Relaxed structures from a DFT study of these cases:
- the reaction Si-H* + SiMe3(NMe2) → Si-NMe2* + SiHMe3 (SiMe3(NMe2) = (dimethylamino)trimethylsilane) on Si(100)-(2×1), with one H on each dimer atom
- the reaction SiMe3(NMe2) → SiMe3* + NMe2* (opening one of the surface's Si-Si bonds; SiMe3(NMe2) = (dimethylamino)trimethylsilane) on Si(100)-(2×1), with one H on each dimer atom
- (dimethylamino)trimethylsilane adsorbed on Si(100)-(2×1), with one H on each dimer atom
- the reaction Si-H* + SiMe3(NMe2) → Si-SiMe3* + HNMe2 (SiMe3(NMe2) = (dimethylamino)trimethylsilane) on Si(100)-(2×1), with one H on each dimer atom

They can include metastable forms and reference structures, such as a clean host or a free molecule. Learned potentials proposed many of the starting structures, and made any amorphous part.

A slab (C5H39NSi57), relaxed in r2SCAN+rVV10 with the first 32 atoms held:
102
Lattice="10.8715 0 0 0 10.8715 0 0 0 30" pbc="T T F"
H 0.806 0.806 6.006
H 6.239 0.804 6
H 1.912 1.912 6.006
H 7.35 1.914 6
H 3.524 3.524 6.006
H 8.957 3.522 6
H 4.63 4.63 6.006
H 10.068 4.632 6
H 0.804 6.239 6
H 6.242 6.242 6.006
H 7.348 7.348 6.006
H 1.914 7.35 6
H 3.522 8.957 6
H 8.959 8.959 6.006
H 4.632 10.068 6
H 10.066 10.066 6.006
Si 0 0 6.928
Si 5.436 0 6.928
Si 2.718 2.718 6.928
Si 8.154 2.718 6.928
Si 0 5.436 6.928
Si 5.436 5.436 6.928
Si 2.718 8.154 6.928
Si 8.154 8.154 6.928
Si 4.077 1.359 8.287
Si 9.513 1.359 8.287
Si 1.359 4.077 8.287
Si 6.795 4.077 8.287
Si 4.077 6.795 8.287
Si 9.513 6.795 8.287
Si 1.359 9.513 8.287
Si 6.795 9.513 8.287
Si 8.131 0.024 9.644
Si 5.459 2.694 9.642
Si 10.848 2.741 9.645
Si 8.176 5.414 9.644
Si 2.694 5.46 9.644
Si 0.024 8.131 9.642
Si 5.412 8.177 9.645
Si 2.742 10.848 9.643
Si 1.36 1.357 10.917
Si 4.077 4.075 10.915
Si 6.794 6.795 10.92
Si 9.515 9.513 10.915
Si 6.794 1.36 11.083
Si 9.511 4.079 11.084
Si 1.358 6.796 11.084
Si 4.075 9.513 11.086
Si 2.719 2.717 12.231
Si 5.434 5.433 12.232
Si 8.156 8.157 12.23
Si 0.002 10.87 12.233
Si 5.435 0.002 12.484
Si 8.151 2.72 12.484
Si 10.87 5.439 12.485
Si 2.716 8.154 12.488
Si 9.589 1.284 13.719
Si 4.001 1.437 13.727
Si 1.436 4.002 13.718
Si 6.716 4.154 13.729
Si 4.153 6.717 13.722
Si 9.434 6.875 13.727
Si 6.872 9.438 13.719
Si 1.28 9.588 13.734
Si 2.206 0.514 14.942
Si 0.504 2.216 14.938
Si 4.927 3.226 14.949
Si 3.222 4.928 14.941
Si 7.641 5.949 14.943
Si 5.94 7.652 14.934
Si 8.659 10.371 14.939
Si 10.358 8.663 14.951
H 2.577 0.151 16.342
H 0.128 2.594 16.333
H 5.302 2.848 16.345
H 2.828 5.295 16.332
H 8.017 5.574 16.34
H 5.549 8.029 16.324
H 10.725 8.286 16.348
H 8.286 10.762 16.332
H 3.028 8.08 16.759
H 5.706 10.392 17.137
H 5.249 5.825 17.716
H 7.429 8.668 17.718
C 2.744 8.079 17.815
H 1.982 7.306 17.952
H 2.267 9.037 18.034
C 5.265 10.189 18.126
H 4.199 10.407 18.061
N 5.49 8.819 18.526
C 4.812 5.98 18.706
C 6.892 8.505 18.667
H 5.713 0.029 18.835
H 3.976 5.284 18.811
H 7.033 7.462 18.949
Si 4.204 7.735 18.936
H 7.38 9.134 19.424
H 5.561 5.698 19.45
C 3.627 7.94 20.707
H 2.798 7.265 20.94
H 3.284 8.96 20.893
H 4.434 7.73 21.413

A slab (C5H39NSi57), relaxed in r2SCAN+rVV10 with the first 32 atoms held:
102
Lattice="10.8715 0 0 0 10.8715 0 0 0 30" pbc="T T F"
H 0.806 0.806 6.006
H 6.239 0.804 6
H 1.912 1.912 6.006
H 7.35 1.914 6
H 3.524 3.524 6.006
H 8.957 3.522 6
H 4.63 4.63 6.006
H 10.068 4.632 6
H 0.804 6.239 6
H 6.242 6.242 6.006
H 7.348 7.348 6.006
H 1.914 7.35 6
H 3.522 8.957 6
H 8.959 8.959 6.006
H 4.632 10.068 6
H 10.066 10.066 6.006
Si 0 0 6.928
Si 5.436 0 6.928
Si 2.718 2.718 6.928
Si 8.154 2.718 6.928
Si 0 5.436 6.928
Si 5.436 5.436 6.928
Si 2.718 8.154 6.928
Si 8.154 8.154 6.928
Si 4.077 1.359 8.287
Si 9.513 1.359 8.287
Si 1.359 4.077 8.287
Si 6.795 4.077 8.287
Si 4.077 6.795 8.287
Si 9.513 6.795 8.287
Si 1.359 9.513 8.287
Si 6.795 9.513 8.287
Si 8.13 0.024 9.644
Si 5.46 2.695 9.642
Si 10.848 2.741 9.645
Si 8.178 5.412 9.643
Si 2.695 5.459 9.644
Si 0.024 8.13 9.642
Si 5.413 8.177 9.645
Si 2.74 10.85 9.644
Si 1.359 1.36 10.921
Si 4.08 4.077 10.916
Si 6.796 6.794 10.917
Si 9.513 9.511 10.915
Si 6.794 1.361 11.084
Si 9.511 4.077 11.086
Si 1.358 6.796 11.084
Si 4.076 9.515 11.085
Si 2.72 2.722 12.232
Si 5.439 5.434 12.233
Si 8.155 8.153 12.232
Si 10.87 10.868 12.232
Si 5.434 0.003 12.486
Si 8.151 2.718 12.487
Si 0 5.438 12.485
Si 2.716 8.156 12.485
Si 9.589 1.281 13.72
Si 3.998 1.439 13.728
Si 1.436 4.004 13.722
Si 6.717 4.152 13.734
Si 4.154 6.72 13.718
Si 9.437 6.873 13.727
Si 6.872 9.438 13.72
Si 1.281 9.59 13.729
Si 2.205 0.514 14.944
Si 0.503 2.216 14.933
Si 3.224 4.936 14.941
Si 7.643 5.949 14.942
Si 5.94 7.651 14.938
Si 10.363 8.661 14.95
Si 8.659 10.364 14.943
Si 4.923 3.228 14.952
H 2.579 0.139 16.342
H 0.106 2.59 16.321
H 5.292 2.851 16.349
H 2.855 5.333 16.332
H 8.014 5.587 16.341
H 5.563 8.028 16.334
H 10.738 8.283 16.346
H 8.268 10.735 16.335
H 8.458 2.62 16.775
H 0.264 4.966 17.059
H 2.009 3.226 17.641
H 10.681 0.41 17.72
C 8.201 2.668 17.837
H 7.431 1.916 18.026
H 7.747 3.644 18.025
H 9.665 5.014 18.041
C 10.731 4.787 18.07
N 0.09 3.424 18.49
C 1.495 3.113 18.61
C 10.283 0.587 18.723
H 0.341 5.51 18.744
H 1.643 2.085 18.941
Si 9.683 2.346 18.936
H 9.451 10.766 18.875
H 2.002 3.778 19.323
H 0.187 0.319 19.444
C 9.139 2.582 20.714
H 8.797 3.605 20.888
H 8.316 1.911 20.973
H 9.96 2.386 21.408

A slab (C5H39NSi57), relaxed in r2SCAN+rVV10 with the first 32 atoms held:
102
Lattice="10.8715 0 0 0 10.8715 0 0 0 30" pbc="T T F"
H 0.806 0.806 6.006
H 6.239 0.804 6
H 1.912 1.912 6.006
H 7.35 1.914 6
H 3.524 3.524 6.006
H 8.957 3.522 6
H 4.63 4.63 6.006
H 10.068 4.632 6
H 0.804 6.239 6
H 6.242 6.242 6.006
H 7.348 7.348 6.006
H 1.914 7.35 6
H 3.522 8.957 6
H 8.959 8.959 6.006
H 4.632 10.068 6
H 10.066 10.066 6.006
Si 0 0 6.928
Si 5.436 0 6.928
Si 2.718 2.718 6.928
Si 8.154 2.718 6.928
Si 0 5.436 6.928
Si 5.436 5.436 6.928
Si 2.718 8.154 6.928
Si 8.154 8.154 6.928
Si 4.077 1.359 8.287
Si 9.513 1.359 8.287
Si 1.359 4.077 8.287
Si 6.795 4.077 8.287
Si 4.077 6.795 8.287
Si 9.513 6.795 8.287
Si 1.359 9.513 8.287
Si 6.795 9.513 8.287
Si 8.13 0.024 9.643
Si 5.46 2.695 9.642
Si 10.848 2.742 9.645
Si 8.177 5.414 9.645
Si 2.694 5.459 9.643
Si 0.023 8.13 9.642
Si 5.413 8.177 9.645
Si 2.741 10.849 9.644
Si 1.359 1.361 10.919
Si 4.078 4.077 10.914
Si 6.796 6.795 10.921
Si 9.512 9.511 10.914
Si 6.795 1.361 11.083
Si 9.512 4.079 11.087
Si 1.357 6.794 11.083
Si 4.077 9.514 11.085
Si 2.72 2.722 12.232
Si 5.434 5.434 12.233
Si 8.156 8.155 12.236
Si 10.869 10.87 12.228
Si 5.437 0.003 12.484
Si 8.153 2.719 12.486
Si 0 5.437 12.489
Si 2.715 8.152 12.482
Si 9.591 1.282 13.72
Si 4.003 1.439 13.723
Si 1.436 3.999 13.725
Si 6.715 4.153 13.728
Si 4.149 6.717 13.723
Si 9.438 6.874 13.733
Si 6.873 9.441 13.726
Si 1.28 9.588 13.719
Si 2.212 0.505 14.932
Si 0.508 2.208 14.938
Si 3.222 4.93 14.947
Si 7.637 5.951 14.938
Si 5.936 7.653 14.937
Si 8.662 10.37 14.946
Si 4.926 3.226 14.951
Si 10.366 8.666 14.951
H 2.598 0.116 16.321
H 0.13 2.586 16.332
H 5.303 2.846 16.346
H 2.846 5.315 16.341
H 7.996 5.582 16.336
H 5.561 8.026 16.334
H 10.752 8.297 16.345
H 8.284 10.753 16.341
H 10.744 5.148 16.843
H 8.483 2.893 17.167
H 2.217 2.433 17.741
H 0.474 0.682 17.904
C 10.576 5.379 17.899
H 9.806 6.153 17.95
C 8.395 3.231 18.203
H 7.647 4.027 18.23
H 0.623 5.818 18.295
C 1.762 2.899 18.629
H 1.955 3.97 18.571
N 0.344 2.631 18.685
H 9.85 1.039 18.772
C 0.053 1.218 18.768
H 8.001 2.403 18.796
Si 10.024 3.873 18.866
H 2.291 2.505 19.508
H 0.479 0.76 19.672
C 9.779 4.386 20.652
H 9.034 5.181 20.742
H 10.711 4.756 21.087
H 9.442 3.545 21.263

A slab (C5H39NSi57), relaxed in r2SCAN+rVV10 with the first 32 atoms held:
102
Lattice="10.8715 0 0 0 10.8715 0 0 0 30" pbc="T T F"
H 0.806 0.806 6.006
H 6.239 0.804 6
H 1.912 1.912 6.006
H 7.35 1.914 6
H 3.524 3.524 6.006
H 8.957 3.522 6
H 4.63 4.63 6.006
H 10.068 4.632 6
H 0.804 6.239 6
H 6.242 6.242 6.006
H 7.348 7.348 6.006
H 1.914 7.35 6
H 3.522 8.957 6
H 8.959 8.959 6.006
H 4.632 10.068 6
H 10.066 10.066 6.006
Si 0 0 6.928
Si 5.436 0 6.928
Si 2.718 2.718 6.928
Si 8.154 2.718 6.928
Si 0 5.436 6.928
Si 5.436 5.436 6.928
Si 2.718 8.154 6.928
Si 8.154 8.154 6.928
Si 4.077 1.359 8.287
Si 9.513 1.359 8.287
Si 1.359 4.077 8.287
Si 6.795 4.077 8.287
Si 4.077 6.795 8.287
Si 9.513 6.795 8.287
Si 1.359 9.513 8.287
Si 6.795 9.513 8.287
Si 8.131 0.025 9.641
Si 5.459 2.695 9.644
Si 10.848 2.741 9.644
Si 8.177 5.413 9.645
Si 2.694 5.459 9.641
Si 0.024 8.131 9.644
Si 5.413 8.176 9.644
Si 2.741 10.848 9.645
Si 1.358 1.359 10.92
Si 4.074 4.077 10.914
Si 6.794 6.794 10.92
Si 9.513 9.516 10.914
Si 6.798 1.36 11.083
Si 9.513 4.076 11.086
Si 1.359 6.792 11.083
Si 4.077 9.511 11.085
Si 10.87 -0.001 12.236
Si 2.717 2.72 12.232
Si 5.432 5.432 12.231
Si 8.156 8.159 12.227
Si 5.44 0.001 12.481
Si 8.156 2.717 12.489
Si 0.002 5.434 12.487
Si 2.717 8.149 12.485
Si 9.591 1.282 13.734
Si 4.005 1.436 13.717
Si 1.438 3.999 13.732
Si 6.717 4.154 13.723
Si 4.152 6.715 13.727
Si 9.436 6.875 13.716
Si 6.874 9.439 13.722
Si 1.282 9.583 13.724
Si 2.222 0.498 14.935
Si 0.522 2.198 14.944
Si 4.931 3.221 14.943
Si 7.647 5.948 14.926
Si 5.945 7.647 14.935
Si 10.364 8.656 14.947
Si 3.228 4.925 14.952
Si 8.661 10.362 14.95
H 2.602 0.123 16.33
H 5.304 2.824 16.333
H 2.849 5.302 16.348
H 8.013 5.584 16.325
H 5.573 8.023 16.333
H 10.742 8.271 16.341
H 8.28 10.738 16.345
H 0.172 2.551 16.35
H 8.483 3.224 16.653
H 10.254 4.997 16.913
H 5.759 5.393 17.523
C 8.382 3.25 17.752
H 8.093 7.593 17.92
H 7.356 2.97 17.993
C 10.066 4.944 17.999
H 9.05 2.474 18.152
N 8.703 4.556 18.274
H 10.785 4.224 18.414
H 10.287 5.925 18.419
C 5.854 5.2 18.594
H 5.516 4.178 18.78
C 8.032 7.32 18.977
H 5.16 5.868 19.112
Si 7.597 5.513 19.202
H 8.981 7.587 19.448
H 7.259 7.942 19.436
C 7.664 5.103 21.029
H 7.418 4.053 21.206
H 8.662 5.28 21.437
H 6.958 5.709 21.602

A slab (C5H39NSi57), relaxed in r2SCAN+rVV10 with the first 32 atoms held:
102
Lattice="10.8715 0 0 0 10.8715 0 0 0 30" pbc="T T F"
H 0.806 0.806 6.006
H 6.239 0.804 6
H 1.912 1.912 6.006
H 7.35 1.914 6
H 3.524 3.524 6.006
H 8.957 3.522 6
H 4.63 4.63 6.006
H 10.068 4.632 6
H 0.804 6.239 6
H 6.242 6.242 6.006
H 7.348 7.348 6.006
H 1.914 7.35 6
H 3.522 8.957 6
H 8.959 8.959 6.006
H 4.632 10.068 6
H 10.066 10.066 6.006
Si 0 0 6.928
Si 5.436 0 6.928
Si 2.718 2.718 6.928
Si 8.154 2.718 6.928
Si 0 5.436 6.928
Si 5.436 5.436 6.928
Si 2.718 8.154 6.928
Si 8.154 8.154 6.928
Si 4.077 1.359 8.287
Si 9.513 1.359 8.287
Si 1.359 4.077 8.287
Si 6.795 4.077 8.287
Si 4.077 6.795 8.287
Si 9.513 6.795 8.287
Si 1.359 9.513 8.287
Si 6.795 9.513 8.287
Si 8.131 0.024 9.645
Si 5.459 2.695 9.644
Si 10.848 2.741 9.644
Si 8.178 5.413 9.641
Si 2.695 5.459 9.645
Si 0.023 8.131 9.645
Si 5.412 8.177 9.644
Si 2.741 10.847 9.641
Si 1.358 1.356 10.914
Si 4.077 4.077 10.92
Si 6.798 6.796 10.914
Si 9.513 9.513 10.921
Si 6.794 1.36 11.086
Si 9.513 4.08 11.083
Si 1.358 6.796 11.087
Si 4.074 9.512 11.083
Si 0.002 0.001 12.236
Si 2.715 2.713 12.229
Si 5.441 5.439 12.23
Si 8.154 8.153 12.235
Si 5.432 -0.001 12.483
Si 8.155 2.722 12.484
Si 10.869 5.438 12.487
Si 2.716 8.156 12.488
Si 9.59 1.288 13.724
Si 3.997 1.434 13.725
Si 1.435 3.998 13.717
Si 6.72 4.157 13.726
Si 4.156 6.719 13.719
Si 9.434 6.873 13.734
Si 6.866 9.436 13.722
Si 1.281 9.591 13.734
Si 0.507 2.216 14.948
Si 4.927 3.226 14.935
Si 3.226 4.927 14.922
Si 5.939 7.648 14.947
Si 10.352 8.674 14.946
Si 8.651 10.374 14.937
Si 2.21 0.511 14.953
Si 7.644 5.945 14.953
H 2.589 0.133 16.348
H 0.124 2.598 16.34
H 5.301 2.851 16.333
H 2.857 5.296 16.318
H 8.021 5.566 16.349
H 5.559 8.035 16.339
H 8.275 10.75 16.333
H 10.705 8.321 16.351
H 0.573 5.833 16.827
H 2.354 7.612 16.77
H 5.04 5.462 17.595
H 2.717 3.167 17.687
C 0.715 5.806 17.922
C 2.412 7.505 17.867
H 3.428 7.76 18.169
H 0.473 4.799 18.26
N 2.066 6.166 18.279
H 1.731 8.254 18.298
H 10.851 6.499 18.356
C 4.899 5.51 18.677
C 2.721 3.349 18.765
H 5.226 6.497 19.013
H 5.572 4.777 19.131
H 3.471 2.689 19.209
H 1.75 3.041 19.16
Si 3.133 5.13 19.169
C 2.972 5.371 21.02
H 3.203 6.401 21.304
H 1.955 5.156 21.359
H 3.65 4.715 21.572

A slab (C5H39NSi57), relaxed in r2SCAN+rVV10 with the first 32 atoms held:
102
Lattice="10.8715 0 0 0 10.8715 0 0 0 30" pbc="T T F"
H 0.806 0.806 6.006
H 6.239 0.804 6
H 1.912 1.912 6.006
H 7.35 1.914 6
H 3.524 3.524 6.006
H 8.957 3.522 6
H 4.63 4.63 6.006
H 10.068 4.632 6
H 0.804 6.239 6
H 6.242 6.242 6.006
H 7.348 7.348 6.006
H 1.914 7.35 6
H 3.522 8.957 6
H 8.959 8.959 6.006
H 4.632 10.068 6
H 10.066 10.066 6.006
Si 0 0 6.928
Si 5.436 0 6.928
Si 2.718 2.718 6.928
Si 8.154 2.718 6.928
Si 0 5.436 6.928
Si 5.436 5.436 6.928
Si 2.718 8.154 6.928
Si 8.154 8.154 6.928
Si 4.077 1.359 8.287
Si 9.513 1.359 8.287
Si 1.359 4.077 8.287
Si 6.795 4.077 8.287
Si 4.077 6.795 8.287
Si 9.513 6.795 8.287
Si 1.359 9.513 8.287
Si 6.795 9.513 8.287
Si 8.13 0.025 9.644
Si 5.46 2.695 9.643
Si 10.848 2.741 9.644
Si 8.179 5.411 9.643
Si 2.695 5.459 9.644
Si 0.023 8.131 9.643
Si 5.413 8.177 9.644
Si 2.74 10.85 9.644
Si 1.357 1.36 10.92
Si 4.078 4.077 10.916
Si 6.796 6.792 10.915
Si 9.514 9.514 10.916
Si 6.796 1.362 11.085
Si 9.513 4.075 11.087
Si 1.358 6.795 11.083
Si 4.076 9.514 11.083
Si 10.869 0 12.236
Si 2.718 2.721 12.233
Si 5.439 5.433 12.231
Si 8.155 8.153 12.227
Si 5.435 0.003 12.481
Si 8.155 2.717 12.491
Si 0 5.436 12.485
Si 2.715 8.155 12.482
Si 9.587 1.28 13.734
Si 3.999 1.437 13.724
Si 1.437 4.004 13.727
Si 6.719 4.153 13.731
Si 4.152 6.719 13.716
Si 9.438 6.874 13.723
Si 6.871 9.437 13.713
Si 1.281 9.589 13.727
Si 2.21 0.508 14.944
Si 0.51 2.213 14.942
Si 4.925 3.226 14.943
Si 3.229 4.934 14.941
Si 7.637 5.958 14.932
Si 5.936 7.656 14.932
Si 10.365 8.659 14.946
Si 8.657 10.354 14.943
H 2.588 0.132 16.339
H 0.14 2.604 16.33
H 5.289 2.846 16.341
H 2.871 5.324 16.336
H 8.008 5.609 16.333
H 5.563 8.031 16.329
H 10.74 8.282 16.342
H 8.258 10.699 16.337
H 8.444 2.476 16.507
H 10.348 5.239 16.882
C 8.095 2.681 17.535
H 7.575 3.639 17.521
H 0.929 4.55 17.605
H 10.228 1.003 17.752
H 7.358 1.905 17.782
C 0.009 5.096 17.827
H 0.292 6.086 18.197
N 9.171 2.691 18.498
C 9.773 1.389 18.678
H 7.823 5.631 18.73
H 9.018 0.656 18.992
Si 9.832 4.18 19.087
H 10.548 1.422 19.442
C 8.423 5.308 19.583
H 8.82 6.212 20.052
H 0.928 3.239 20.306
H 7.756 4.822 20.298
C 0.031 3.803 20.571
H 0.364 4.74 21.024
H 10.36 3.24 21.334

A slab (C3H32Si57), relaxed in r2SCAN+rVV10 with the first 32 atoms held:
92
Lattice="10.8715 0 0 0 10.8715 0 0 0 30" pbc="T T F"
H 0.806 0.806 6.006
H 6.239 0.804 6
H 1.912 1.912 6.006
H 7.35 1.914 6
H 3.524 3.524 6.006
H 8.957 3.522 6
H 4.63 4.63 6.006
H 10.068 4.632 6
H 0.804 6.239 6
H 6.242 6.242 6.006
H 7.348 7.348 6.006
H 1.914 7.35 6
H 3.522 8.957 6
H 8.959 8.959 6.006
H 4.632 10.068 6
H 10.066 10.066 6.006
Si 0 0 6.928
Si 5.436 0 6.928
Si 2.718 2.718 6.928
Si 8.154 2.718 6.928
Si 0 5.436 6.928
Si 5.436 5.436 6.928
Si 2.718 8.154 6.928
Si 8.154 8.154 6.928
Si 4.077 1.359 8.287
Si 9.513 1.359 8.287
Si 1.359 4.077 8.287
Si 6.795 4.077 8.287
Si 4.077 6.795 8.287
Si 9.513 6.795 8.287
Si 1.359 9.513 8.287
Si 6.795 9.513 8.287
Si 8.129 0.025 9.644
Si 5.458 2.696 9.645
Si 10.849 2.74 9.644
Si 8.181 5.409 9.642
Si 2.695 5.459 9.645
Si 0.024 8.129 9.643
Si 5.412 8.178 9.642
Si 2.739 10.852 9.644
Si 1.358 1.361 10.922
Si 4.074 4.075 10.922
Si 6.797 6.791 10.909
Si 9.515 9.514 10.913
Si 6.795 1.364 11.087
Si 9.514 4.073 11.087
Si 1.357 6.793 11.086
Si 4.076 9.516 11.08
Si 10.869 0 12.234
Si 2.71 2.723 12.244
Si 5.442 5.435 12.226
Si 8.154 8.152 12.22
Si 5.43 0.007 12.482
Si 8.159 2.715 12.495
Si 0.003 5.427 12.489
Si 2.716 8.159 12.479
Si 9.604 1.283 13.735
Si 3.994 1.439 13.732
Si 1.422 3.988 13.75
Si 6.722 4.158 13.73
Si 4.154 6.721 13.706
Si 9.437 6.87 13.713
Si 6.869 9.437 13.706
Si 1.286 9.596 13.725
Si 4.928 3.231 14.944
Si 3.231 4.938 14.931
Si 7.639 5.967 14.936
Si 5.933 7.659 14.927
Si 10.371 8.653 14.931
Si 8.665 10.346 14.923
Si 2.196 0.522 14.952
Si 0.48 2.225 15.017
H 2.597 0.116 16.334
H 5.3 2.86 16.343
H 2.904 5.351 16.326
H 8.014 5.629 16.34
H 5.557 8.037 16.322
H 10.738 8.274 16.33
H 8.272 10.659 16.328
H 8.286 3.262 16.351
H 0.034 5.234 16.971
H 8.322 1.739 17.236
C 8.714 2.756 17.218
Si 10.591 2.768 17.198
C 0.316 4.471 17.701
H 1.4 4.505 17.815
H 0.043 0.476 18.11
H 8.352 3.275 18.111
C 0.362 1.481 18.398
H 1.453 1.482 18.444
H 10.738 4.745 18.66
H 10.852 1.679 19.404

A slab (C3H32Si57), relaxed in r2SCAN+rVV10 with the first 32 atoms held:
92
Lattice="10.8715 0 0 0 10.8715 0 0 0 30" pbc="T T F"
H 0.806 0.806 6.006
H 6.239 0.804 6
H 1.912 1.912 6.006
H 7.35 1.914 6
H 3.524 3.524 6.006
H 8.957 3.522 6
H 4.63 4.63 6.006
H 10.068 4.632 6
H 0.804 6.239 6
H 6.242 6.242 6.006
H 7.348 7.348 6.006
H 1.914 7.35 6
H 3.522 8.957 6
H 8.959 8.959 6.006
H 4.632 10.068 6
H 10.066 10.066 6.006
Si 0 0 6.928
Si 5.436 0 6.928
Si 2.718 2.718 6.928
Si 8.154 2.718 6.928
Si 0 5.436 6.928
Si 5.436 5.436 6.928
Si 2.718 8.154 6.928
Si 8.154 8.154 6.928
Si 4.077 1.359 8.287
Si 9.513 1.359 8.287
Si 1.359 4.077 8.287
Si 6.795 4.077 8.287
Si 4.077 6.795 8.287
Si 9.513 6.795 8.287
Si 1.359 9.513 8.287
Si 6.795 9.513 8.287
Si 8.129 0.024 9.646
Si 5.459 2.695 9.644
Si 10.849 2.74 9.644
Si 8.181 5.409 9.641
Si 2.694 5.46 9.645
Si 0.023 8.131 9.644
Si 5.412 8.178 9.642
Si 2.739 10.851 9.643
Si 1.358 1.361 10.921
Si 4.075 4.075 10.918
Si 6.798 6.791 10.908
Si 9.515 9.515 10.918
Si 6.794 1.362 11.087
Si 9.515 4.075 11.086
Si 1.357 6.796 11.087
Si 4.075 9.515 11.08
Si 10.869 0.004 12.238
Si 2.714 2.721 12.238
Si 5.441 5.435 12.223
Si 8.155 8.149 12.223
Si 5.428 0.004 12.483
Si 8.16 2.715 12.49
Si 0.004 5.43 12.49
Si 2.714 8.162 12.483
Si 9.602 1.29 13.738
Si 3.989 1.435 13.732
Si 1.428 3.988 13.738
Si 6.722 4.155 13.721
Si 4.155 6.722 13.705
Si 9.435 6.868 13.721
Si 6.868 9.434 13.705
Si 1.283 9.601 13.731
Si 4.933 3.225 14.935
Si 3.239 4.931 14.923
Si 7.634 5.956 14.937
Si 5.935 7.655 14.928
Si 10.366 8.657 14.935
Si 8.659 10.35 14.923
Si 2.188 0.531 14.96
Si 0.477 2.242 15.017
H 2.591 0.128 16.342
H 5.306 2.857 16.335
H 2.924 5.332 16.325
H 7.994 5.596 16.34
H 5.557 8.034 16.323
H 10.733 8.283 16.335
H 8.258 10.663 16.324
H 8.217 3.027 16.481
H 10.569 5.373 16.483
Si 10.623 2.966 17.161
C 8.782 2.657 17.34
C 0.06 4.806 17.344
H 8.556 1.597 17.455
H 1.119 5.03 17.468
H 8.411 3.181 18.226
H 10.401 5.176 18.227
H 0.524 0.95 18.401
H 1.761 2.208 18.418
C 0.686 2.027 18.486
H 0.354 2.341 19.48

A slab (C2H29NSi56), relaxed in r2SCAN+rVV10 with the first 32 atoms held:
88
Lattice="10.8715 0 0 0 10.8715 0 0 0 30" pbc="T T F"
H 0.806 0.806 6.005
H 6.239 0.804 6
H 1.912 1.912 6.005
H 7.35 1.914 6
H 3.524 3.524 6.005
H 8.957 3.522 6
H 4.63 4.63 6.005
H 10.068 4.632 6
H 0.804 6.239 6
H 6.242 6.242 6.005
H 7.348 7.348 6.005
H 1.914 7.35 6
H 3.522 8.957 6
H 8.959 8.959 6.005
H 4.632 10.068 6
H 10.066 10.066 6.005
Si 0 0 6.928
Si 5.436 0 6.928
Si 2.718 2.718 6.928
Si 8.154 2.718 6.928
Si 0 5.436 6.928
Si 5.436 5.436 6.928
Si 2.718 8.154 6.928
Si 8.154 8.154 6.928
Si 4.077 1.359 8.287
Si 9.513 1.359 8.287
Si 1.359 4.077 8.287
Si 6.795 4.077 8.287
Si 4.077 6.795 8.287
Si 9.513 6.795 8.287
Si 1.359 9.513 8.287
Si 6.795 9.513 8.287
Si 8.13 0.023 9.645
Si 5.46 2.694 9.644
Si 10.848 2.74 9.643
Si 8.176 5.413 9.642
Si 2.695 5.459 9.643
Si 0.024 8.131 9.643
Si 5.413 8.178 9.643
Si 2.738 10.85 9.644
Si 1.352 1.355 10.922
Si 4.078 4.076 10.917
Si 6.795 6.796 10.917
Si 9.515 9.514 10.918
Si 6.797 1.361 11.087
Si 9.508 4.073 11.081
Si 1.36 6.795 11.082
Si 4.079 9.517 11.081
Si 10.863 0 12.245
Si 2.718 2.715 12.229
Si 5.437 5.435 12.232
Si 8.158 8.152 12.231
Si 5.439 0.001 12.486
Si 8.159 2.713 12.492
Si 10.869 5.43 12.475
Si 2.724 8.156 12.478
Si 4 1.437 13.727
Si 1.431 3.998 13.715
Si 6.719 4.153 13.727
Si 4.155 6.723 13.72
Si 9.439 6.863 13.717
Si 6.875 9.434 13.724
Si 1.29 9.585 13.721
Si 9.57 1.266 13.75
Si 2.209 0.507 14.943
Si 0.505 2.211 14.937
Si 4.912 3.242 14.938
Si 3.212 4.94 14.93
Si 7.648 5.944 14.943
Si 5.945 7.646 14.943
Si 10.386 8.638 14.933
Si 8.656 10.319 14.994
H 6.162 0.093 16.171
H 2.586 0.131 16.34
H 0.154 2.606 16.334
H 5.258 2.891 16.347
H 2.836 5.313 16.327
H 8.028 5.566 16.338
H 5.564 8.026 16.336
H 10.773 8.234 16.319
N 8.18 10.594 16.633
C 6.9 0.331 16.942
H 6.971 1.426 17.016
H 10.128 10.4 17.4
C 9.177 -0.001 17.653
H 9.352 1.077 17.776
H 6.522 10.824 17.898
H 8.848 10.47 18.619
